Relaxed structures: Fm-3m SrO(100) on P21/c La2SiO5(100)

4 cells of SrO(100) on 1 of La2SiO5(100), with [01-1] along [001]; the film is strained by +3.0% and −3.7% in the plane and +0.2% along its normal. The learned potential PET-MAD placed the film on the substrate, for up to three pairs of terminations. DFT then relaxed up to 6 Å on each side of the interface, with the rest of the substrate held and the rest of the film rigid, and the same atoms of each slab alone.

The strained slab of Fm-3m SrO(100) alone (28 O and 28 Sr atoms), relaxed in r2SCAN+rVV10:
56
Lattice="7.0117 0 0 0 7.5015 0 0 0 28.8" pbc="T T F"
Sr 0.998 1.865 6.703
Sr 4.503 1.865 6.703
Sr 0.998 5.616 6.703
Sr 4.503 5.616 6.703
O 2.75 3.739 6.762
O 6.256 3.739 6.762
O 2.75 7.49 6.762
O 6.256 7.49 6.762
O 0.998 1.865 9.223
O 4.503 1.865 9.223
Sr 2.751 3.741 9.249
Sr 6.257 3.741 9.249
O 0.998 5.616 9.223
O 4.503 5.616 9.223
Sr 2.751 7.491 9.249
Sr 6.257 7.491 9.249
Sr 0.999 1.866 11.819
Sr 4.504 1.866 11.819
O 2.751 3.741 11.819
O 6.257 3.741 11.819
Sr 0.999 5.616 11.819
Sr 4.504 5.616 11.819
O 2.751 7.492 11.819
O 6.257 7.492 11.819
O 0.999 1.866 14.4
O 4.504 1.866 14.4
Sr 2.751 3.741 14.4
Sr 6.257 3.741 14.4
O 0.999 5.616 14.4
O 4.504 5.616 14.4
Sr 2.751 7.492 14.4
Sr 6.257 7.492 14.4
Sr 0.999 1.866 16.981
Sr 4.504 1.866 16.981
O 2.751 3.741 16.981
O 6.257 3.741 16.981
Sr 0.999 5.616 16.981
Sr 4.504 5.616 16.981
O 2.751 7.492 16.981
O 6.257 7.492 16.981
O 0.997 1.866 19.561
O 4.503 1.866 19.561
Sr 2.752 3.742 19.561
Sr 6.258 3.742 19.561
O 0.997 5.616 19.561
O 4.503 5.616 19.561
Sr 2.752 7.493 19.561
Sr 6.258 7.493 19.561
O 2.749 3.736 22.04
O 6.255 3.736 22.04
O 2.749 7.487 22.04
O 6.255 7.487 22.04
Sr 0.998 1.865 22.112
Sr 4.503 1.865 22.112
Sr 0.998 5.616 22.112
Sr 4.503 5.616 22.112
